Computed properties of CsRbLi2TiSe4 (P2)

This crystal was modelled from Cs2Li2HfSe4 (C222; itself a constructed crystal) by replacing 50% of the Cs by Rb in an ordered pattern, then replacing Hf by Ti.

How was it computed?
We optimised the atoms and lattice with plane-wave HSE06 in our DFT code, keeping the symmetry. For comparison we relaxed it with r2SCAN (our DFT code), the machine-learned potential PET-OMAD-S+D3(BJ) and r2SCAN+D3(BJ) (our DFT code).

Computing times, on virtual CPUs of a shared AMD EPYC server
Method | k-points | One run
HSE06 (our DFT code) | 3×3×3 | 1.9 min on 1 CPU
r2SCAN (our DFT code) | 5×5×4 | 96 s on 1 CPU
r2SCAN+D3(BJ) (our DFT code) | 5×5×4 | 69 s on 1 CPU
N12-SX (VASP) | 3×3×2 | not given
PET-OMAD-S+D3(BJ) | n/a | under 1 s on 1 CPU
One run is the wall time to compute the 9-atom cell from scratch, at fixed geometry with those k-points, plus any analysis of its bands, orbitals and charges, which differs between methods. Semilocal runs correct the energies, forces and stresses of HSE06 (our DFT code) for a coarse k-mesh, and a single run's time leaves them out.

The HSE06 k-mesh is coarse, which can put its gap about 0.05 eV off.

Where are the atoms?
Monoclinic, P2 (No. 3), with a = 6.265 Å, b = 6.229 Å, c = 7.551 Å, β = 112.7°
Li 1a (0, 0.997, 0), 1c (1/2, 0.498, 0)
Se 2e (0.367, 0.220, 0.192), 2e (0.188, 0.775, 0.808)
Rb 1d (1/2, 0.749, 1/2)
Cs 1b (0, 0.269, 1/2)
Ti 1c (1/2, 0.998, 0)

What does the calculation predict?
Property | HSE06 | r2SCAN | PET-OMAD-S+D3(BJ) | r2SCAN+D3(BJ)
Band gap (eV) | 2.93 | 2.20 | n/a | 2.16
Formation energy (eV/atom) | −1.434 | −1.502 | −1.271 | −1.500
Volume per atom (Å³) | 30.21 | 29.89 | 26.31 | 28.80
Bulk modulus (GPa) | n/a | n/a | 23 | n/a
Harmonic-mean electron mass (m_e) | n/a | 1.875 | n/a | 1.839
Harmonic-mean hole mass (m_e) | n/a | 1.02 | n/a | 0.96
Shear modulus (GPa) | n/a | n/a | 13 | n/a

In HSE06 the gap is indirect. AK13 in the program VASP disagrees on the harmonic-mean hole mass, giving 1.54 m_e.

What is known of its stability?
At 0 K, HSE06 finds no imaginary vibration at the zone centre, though PBEsol in our DFT code finds a vibration that is very soft or unstable.